Relaxed structures: Cmc21 K2Se3(010) on Fm-3m BaSe(100)

2 cells of K2Se3(010) on 5 of BaSe(100), with [10-1] along [01-3]; the film is strained by −2.5% and −3.1% in the plane and +2.6% along its normal. The learned potential PET-MAD placed the film on the substrate, for up to three pairs of terminations. DFT then relaxed up to 6 Å on each side of the interface, with the rest of the substrate held and the rest of the film rigid, and the same atoms of each slab alone.

The interface (30 Ba, 40 K and 90 Se atoms), relaxed in r2SCAN+rVV10:
160
Lattice="4.6734 9.3468 0 -9.3468 4.6734 0 0 0 57.6" pbc="T T F"
Se 0.002 0.005 6.949
Se -4.672 4.679 6.949
Se 0.002 4.679 6.949
Se -4.672 9.352 6.949
Se 0.002 9.352 6.949
Ba -2.334 2.34 6.971
Ba -7.008 7.014 6.971
Ba -2.334 7.014 6.971
Ba 2.339 7.014 6.971
Ba -2.334 11.687 6.971
Ba 0.003 0.005 10.201
Se -2.335 2.343 10.206
Ba -4.67 4.679 10.201
Ba 0.003 4.679 10.201
Se -7.008 7.017 10.206
Se -2.335 7.017 10.206
Se 2.338 7.017 10.206
Ba -4.67 9.352 10.201
Ba 0.003 9.352 10.201
Se -2.335 11.69 10.206
Se 0 0 13.521
Ba -2.337 2.337 13.521
Se -4.673 4.673 13.521
Se 0 4.673 13.521
Ba -7.01 7.01 13.521
Ba -2.337 7.01 13.521
Ba 2.337 7.01 13.521
Se -4.673 9.347 13.521
Se 0 9.347 13.521
Ba -2.337 11.684 13.521
Ba 0 0 16.826
Se -2.337 2.337 16.826
Ba -4.673 4.673 16.826
Ba 0 4.673 16.826
Se -7.01 7.01 16.826
Se -2.337 7.01 16.826
Se 2.337 7.01 16.826
Ba -4.673 9.347 16.826
Ba 0 9.347 16.826
Se -2.337 11.684 16.826
Se 4.673 9.345 20.011
Ba -2.343 2.34 20.057
Se -4.649 4.665 20.145
Se -0.033 9.345 20.13
Ba -2.349 11.665 20.079
Se 0.013 4.647 20.197
Ba -6.95 7.013 20.181
Ba 2.288 6.996 20.178
Se -4.696 9.362 20.244
Ba -2.346 7.013 20.252
Ba -0.007 0.002 23.089
Se -2.283 2.207 23.223
Se -2.428 11.797 23.265
Ba -4.524 4.513 23.423
Ba -0.14 9.5 23.396
Ba 0.076 4.454 23.531
Se -6.894 6.805 23.522
Se 2.184 7.192 23.5
Se -2.304 6.992 23.622
Ba -4.798 9.539 23.718
K -7.221 3.977 26.264
K -0.082 6.629 26.284
K 2.714 9.645 26.255
K -4.249 7.104 26.374
Se -6.874 9.174 26.58
Se 0.058 11.452 26.6
Se -0.913 3.444 26.707
Se -3.386 10.236 26.86
Se -3.211 4.005 27.002
Se -5.593 11.061 27.294
Se -7.893 6.445 28.287
Se -0.951 8.827 28.359
Se -5.71 5.637 28.832
Se 1.303 8.142 28.845
Se -4.61 13.919 28.843
Se -2.193 6.853 28.893
K 0.494 4.874 29.421
K -2.49 1.93 29.465
K -4.819 8.775 29.547
K -1.953 11.843 29.457
K -3.632 5.297 31.412
K 3.378 7.634 31.412
K -7.783 6.052 31.531
K -0.773 8.389 31.531
Se -6.868 9.234 32.148
Se 0.142 11.571 32.148
Se -1.062 3.387 32.153
Se -3.398 10.398 32.153
Se 0.265 5.296 32.695
Se -2.072 12.307 32.695
Se -4.411 7.633 33.598
Se 2.599 9.97 33.598
Se -5.734 5.721 34.139
Se -2.196 6.901 34.139
Se 1.277 8.058 34.139
Se -4.533 13.911 34.139
K -3.109 3.715 34.76
K -5.446 10.726 34.76
K 1.042 2.96 34.879
K -1.295 9.97 34.879
K -7.137 4.129 36.725
K -0.127 6.466 36.725
K -4.278 7.221 36.844
K 2.732 9.558 36.844
Se -1.027 3.392 37.462
Se -6.903 9.229 37.466
Se -3.363 10.402 37.462
Se 0.107 11.566 37.466
Se -3.24 4.128 38.008
Se -5.577 11.138 38.008
Se -7.916 6.465 38.912
Se -0.906 8.802 38.912
Se -5.701 5.733 39.452
Se -2.228 6.89 39.452
Se 1.309 8.07 39.452
Se -4.565 13.9 39.452
K 0.396 4.884 40.074
K -1.941 11.894 40.074
K -2.463 1.792 40.193
K -4.8 8.802 40.193
K -3.632 5.297 42.039
K 3.378 7.634 42.039
K -7.783 6.052 42.158
K -0.773 8.389 42.158
Se -1.062 3.387 42.78
Se -6.868 9.234 42.775
Se -3.398 10.398 42.78
Se 0.142 11.571 42.775
Se 0.265 5.296 43.322
Se -2.072 12.307 43.322
Se -4.411 7.633 44.225
Se 2.599 9.97 44.225
Se -5.734 5.721 44.766
Se -2.196 6.901 44.766
Se 1.277 8.058 44.766
Se -4.533 13.911 44.766
K -3.109 3.715 45.387
K -5.446 10.726 45.387
K 1.042 2.96 45.506
K -1.295 9.97 45.506
K -7.155 4.169 47.359
K -0.145 6.506 47.359
K -4.261 7.188 47.444
K 2.749 9.524 47.444
Se -1.022 3.385 48.098
Se -6.914 9.215 48.104
Se -3.358 10.395 48.098
Se 0.096 11.552 48.104
Se -3.243 4.133 48.629
Se -5.58 11.143 48.629
Se -7.893 6.411 49.642
Se -0.883 8.747 49.642
Se -5.668 5.702 50.138
Se -2.251 6.857 50.137
Se 1.342 8.039 50.138
Se -4.588 13.867 50.137
K -2.441 1.701 50.646
K 0.353 4.998 50.6
K -4.777 8.711 50.646
K -1.984 12.008 50.6

The strained slab of Cmc21 K2Se3(010) alone (40 K and 60 Se atoms), relaxed in r2SCAN+rVV10:
100
Lattice="4.6734 9.3468 0 -9.3468 4.6734 0 0 0 38.4" pbc="T T F"
K -7.113 4.059 7.041
K -0.103 6.393 7.042
K -4.308 7.331 7.071
K 2.699 9.665 7.074
Se -1.006 3.373 7.51
Se -6.911 9.196 7.508
Se -3.343 10.385 7.509
Se 0.098 11.533 7.507
Se -3.226 4.093 8.002
Se -5.563 11.104 8.002
Se -7.928 6.507 9.047
Se -0.918 8.843 9.047
Se -5.709 5.74 9.569
Se -2.231 6.897 9.57
Se 1.3 8.075 9.571
Se -4.566 13.907 9.57
K 0.414 4.859 10.2
K -1.922 11.869 10.2
K -2.48 1.857 10.271
K -4.818 8.868 10.271
K -3.633 5.31 12.152
K 3.377 7.647 12.152
K -7.785 6.065 12.271
K -0.774 8.402 12.271
Se -1.063 3.4 12.893
Se -6.87 9.247 12.888
Se -3.4 10.41 12.893
Se 0.14 11.583 12.888
Se 0.263 5.309 13.435
Se -2.073 12.319 13.435
Se -4.413 7.646 14.338
Se 2.597 9.983 14.338
Se -5.735 5.734 14.879
Se -2.197 6.914 14.879
Se 1.275 8.071 14.879
Se -4.534 13.924 14.879
K -3.111 3.728 15.5
K -5.447 10.738 15.5
K 1.04 2.973 15.619
K -1.296 9.983 15.619
K -7.139 4.142 17.465
K -0.128 6.479 17.465
K -4.28 7.234 17.584
K 2.731 9.57 17.584
Se -1.028 3.405 18.201
Se -6.905 9.242 18.206
Se -3.365 10.415 18.201
Se 0.105 11.579 18.206
Se -3.242 4.141 18.748
Se -5.579 11.151 18.748
Se -7.918 6.478 19.652
Se -0.908 8.814 19.652
Se -5.702 5.746 20.192
Se -2.23 6.902 20.192
Se 1.308 8.082 20.192
Se -4.566 13.913 20.192
K 0.394 4.896 20.814
K -1.942 11.907 20.814
K -2.465 1.804 20.932
K -4.801 8.814 20.932
K -3.633 5.31 22.779
K 3.377 7.647 22.779
K -7.785 6.065 22.898
K -0.774 8.402 22.898
Se -1.063 3.4 23.519
Se -6.87 9.247 23.515
Se -3.4 10.41 23.519
Se 0.14 11.583 23.515
Se 0.263 5.309 24.061
Se -2.073 12.319 24.061
Se -4.413 7.646 24.965
Se 2.597 9.983 24.965
Se -5.735 5.734 25.505
Se -2.197 6.914 25.506
Se 1.275 8.071 25.505
Se -4.534 13.924 25.506
K -3.111 3.728 26.127
K -5.447 10.738 26.127
K 1.04 2.973 26.246
K -1.296 9.983 26.246
K -7.156 4.182 28.099
K -0.146 6.519 28.099
K -4.263 7.2 28.184
K 2.747 9.537 28.184
Se -1.023 3.397 28.837
Se -6.915 9.228 28.844
Se -3.36 10.408 28.837
Se 0.095 11.564 28.844
Se -3.245 4.145 29.369
Se -5.582 11.155 29.369
Se -7.895 6.423 30.381
Se -0.885 8.76 30.381
Se -5.669 5.715 30.878
Se -2.252 6.869 30.877
Se 1.341 8.052 30.878
Se -4.589 13.88 30.877
K 0.351 5.011 31.34
K -1.985 12.021 31.34
K -2.442 1.714 31.386
K -4.779 8.724 31.386

The interface (30 Ba, 40 K and 90 Se atoms), relaxed in r2SCAN+rVV10:
160
Lattice="4.6734 9.3468 0 -9.3468 4.6734 0 0 0 60.48" pbc="T T F"
Se 0.002 0.005 7.834
Se -4.672 4.679 7.834
Se 0.002 4.679 7.834
Se -4.672 9.352 7.834
Se 0.002 9.352 7.834
Ba -2.334 2.34 7.857
Ba -7.008 7.014 7.857
Ba -2.334 7.014 7.857
Ba 2.339 7.014 7.857
Ba -2.334 11.687 7.857
Ba 0.003 0.005 11.086
Se -2.335 2.343 11.092
Ba -4.67 4.679 11.086
Ba 0.003 4.679 11.086
Se -7.008 7.017 11.092
Se -2.335 7.017 11.092
Se 2.338 7.017 11.092
Ba -4.67 9.352 11.086
Ba 0.003 9.352 11.086
Se -2.335 11.69 11.092
Se 0 0 14.407
Ba -2.337 2.337 14.407
Se -4.673 4.673 14.407
Se 0 4.673 14.407
Ba -7.01 7.01 14.407
Ba -2.337 7.01 14.407
Ba 2.337 7.01 14.407
Se -4.673 9.347 14.407
Se 0 9.347 14.407
Ba -2.337 11.684 14.407
Ba 0 0 17.712
Se -2.337 2.337 17.712
Ba -4.673 4.673 17.712
Ba 0 4.673 17.712
Se -7.01 7.01 17.712
Se -2.337 7.01 17.712
Se 2.337 7.01 17.712
Ba -4.673 9.347 17.712
Ba 0 9.347 17.712
Se -2.337 11.684 17.712
Ba -2.331 6.986 20.948
Se -4.677 9.315 20.943
Se -0.009 4.655 21.02
Ba 2.348 6.993 20.985
Se 0.039 9.342 21.014
Ba -2.334 2.336 21.099
Se -4.708 4.661 21.06
Ba -7.049 6.991 21.074
Ba -2.318 11.653 21.083
Se -4.665 14 21.072
Se -2.321 7.084 24.076
Ba -4.65 9.234 24.1
Se 2.449 6.82 24.174
Ba -0.091 4.806 24.293
Ba 0.132 9.211 24.295
Ba -4.751 4.686 24.39
Se -2.281 11.487 24.442
Ba -4.678 13.872 24.421
Se -2.333 2.419 24.486
Se -7.169 7.104 24.459
Se -4.551 6.733 26.92
Se 2.293 9.309 27.06
Se 0.503 7.771 27.511
Se -5.951 4.926 27.603
Se -4.879 13.218 27.678
K 0.875 2.259 27.805
Se -2.407 6.254 27.808
K -2.078 9.672 27.791
K -6.31 10.365 27.753
K -3.279 3.075 27.962
K -0.503 5.987 30.24
K -4.643 6.65 30.214
K 2.312 9.021 30.249
K -2.834 12.966 30.226
Se -7.33 8.637 30.565
Se -3.761 9.843 30.65
Se -1.374 2.823 30.706
Se -0.293 10.979 30.681
Se -5.985 10.529 31.14
Se -3.605 3.513 31.24
Se -8.324 5.945 32.262
Se -1.313 8.293 32.286
Se -6.106 5.201 32.797
Se -2.633 6.358 32.796
Se 0.904 7.538 32.797
Se -4.97 13.368 32.796
K -0.009 4.352 33.418
K -2.346 11.362 33.418
K -5.205 8.27 33.537
K 1.805 10.607 33.537
K -4.037 4.766 35.383
K 2.973 7.103 35.383
K -8.188 5.521 35.502
K -1.178 7.858 35.502
Se -1.466 2.856 36.124
Se -7.273 8.702 36.119
Se -3.803 9.866 36.124
Se -0.263 11.039 36.119
Se -0.14 4.765 36.666
Se -2.477 11.775 36.666
Se -4.816 7.102 37.569
Se 2.194 9.439 37.569
Se -6.138 5.19 38.11
Se -2.601 6.37 38.11
Se 0.872 7.527 38.11
Se -4.937 13.38 38.11
K -3.514 3.184 38.731
K -5.851 10.194 38.731
K 0.637 2.428 38.85
K -1.7 9.438 38.85
K -0.532 5.934 40.696
K -2.869 12.945 40.696
K -4.683 6.689 40.815
K 2.327 9.026 40.815
Se -1.432 2.861 41.432
Se -7.308 8.698 41.437
Se -3.768 9.871 41.432
Se -0.298 11.035 41.437
Se -3.645 3.597 41.979
Se -5.982 10.607 41.979
Se -8.321 5.934 42.883
Se -1.311 8.27 42.883
Se -6.106 5.201 43.423
Se -2.633 6.358 43.423
Se 0.904 7.538 43.423
Se -4.97 13.368 43.423
K -0.009 4.352 44.045
K -2.346 11.362 44.045
K -5.205 8.27 44.164
K 1.805 10.607 44.164
K -4.037 4.766 46.01
K 2.973 7.103 46.01
K -8.188 5.521 46.129
K -1.178 7.858 46.129
Se -7.273 8.702 46.746
Se -0.263 11.039 46.746
Se -1.466 2.856 46.75
Se -3.803 9.866 46.75
Se -0.14 4.765 47.293
Se -2.477 11.775 47.293
Se -4.796 7.051 48.263
Se 2.214 9.388 48.263
Se -6.146 5.152 48.815
Se -2.581 6.34 48.821
Se 0.864 7.489 48.815
Se -4.918 13.35 48.821
K 0.641 2.435 49.328
K -1.696 9.445 49.328
K -3.492 3.136 49.359
K -5.829 10.146 49.359
K -0.498 5.81 51.348
K -2.835 12.82 51.348
K -4.692 6.718 51.54
K 2.318 9.054 51.54
Se -1.318 2.776 51.964
Se -7.362 8.571 51.981
Se -3.655 9.786 51.964
Se -0.352 10.908 51.981
Se -3.532 3.28 52.643
Se -5.868 10.29 52.643

The strained slab of Cmc21 K2Se3(010) alone (40 K and 60 Se atoms), relaxed in r2SCAN+rVV10:
100
Lattice="4.6734 9.3468 0 -9.3468 4.6734 0 0 0 40.32" pbc="T T F"
Se -4.707 6.727 7.246
Se 2.306 9.063 7.245
Se -6.166 5.036 8.026
Se -2.517 6.28 8.021
Se 0.842 7.377 8.024
Se -4.852 13.284 8.021
K -3.508 3.197 8.375
K -5.849 10.204 8.375
K 0.687 2.297 8.532
K -1.651 9.315 8.528
K -4.664 6.636 10.544
K 2.346 8.972 10.543
K -0.533 5.923 10.587
K -2.87 12.932 10.589
Se -1.414 2.807 11.122
Se -7.3 8.637 11.126
Se -3.752 9.816 11.122
Se -0.289 10.974 11.126
Se -3.625 3.531 11.658
Se -5.962 10.542 11.658
Se -8.315 5.921 12.664
Se -1.305 8.258 12.664
Se -6.101 5.176 13.182
Se -2.629 6.333 13.182
Se 0.909 7.513 13.182
Se -4.966 13.343 13.182
K -0.005 4.327 13.804
K -2.342 11.337 13.804
K -5.2 8.245 13.923
K 1.81 10.581 13.923
K -4.033 4.741 15.769
K 2.977 7.077 15.769
K -8.184 5.496 15.888
K -1.174 7.832 15.888
Se -1.462 2.831 16.509
Se -7.269 8.677 16.505
Se -3.799 9.841 16.509
Se -0.259 11.014 16.505
Se -0.136 4.739 17.052
Se -2.473 11.75 17.052
Se -4.812 7.076 17.955
Se 2.198 9.413 17.955
Se -6.134 5.165 18.496
Se -2.596 6.344 18.496
Se 0.876 7.501 18.496
Se -4.933 13.354 18.496
K -3.51 3.159 19.117
K -5.847 10.169 19.117
K 0.641 2.403 19.236
K -1.695 9.413 19.236
K -0.528 5.909 21.082
K -2.864 12.919 21.082
K -4.679 6.664 21.201
K 2.331 9.001 21.201
Se -1.427 2.835 21.818
Se -7.304 8.672 21.823
Se -3.764 9.845 21.818
Se -0.294 11.009 21.823
Se -3.641 3.571 22.365
Se -5.978 10.581 22.365
Se -8.317 5.908 23.269
Se -1.307 8.245 23.269
Se -6.101 5.176 23.809
Se -2.629 6.333 23.809
Se 0.909 7.513 23.809
Se -4.966 13.343 23.809
K -0.005 4.327 24.43
K -2.342 11.337 24.43
K -5.2 8.245 24.549
K 1.81 10.581 24.549
K -4.033 4.741 26.396
K 2.977 7.077 26.396
K -8.184 5.496 26.514
K -1.174 7.832 26.514
Se -1.462 2.831 27.136
Se -7.269 8.677 27.132
Se -3.799 9.841 27.136
Se -0.259 11.014 27.132
Se -0.136 4.739 27.678
Se -2.473 11.75 27.678
Se -4.792 7.025 28.649
Se 2.218 9.362 28.649
Se -6.142 5.127 29.201
Se -2.577 6.314 29.207
Se 0.869 7.464 29.201
Se -4.914 13.324 29.207
K 0.645 2.409 29.713
K -3.488 3.111 29.744
K -1.691 9.419 29.713
K -5.824 10.121 29.744
K -0.494 5.785 31.734
K -2.83 12.795 31.734
K -4.688 6.692 31.926
K 2.322 9.029 31.926
Se -1.314 2.751 32.35
Se -3.651 9.761 32.35
Se -7.357 8.546 32.366
Se -0.347 10.883 32.366
Se -3.527 3.254 33.029
Se -5.864 10.265 33.029
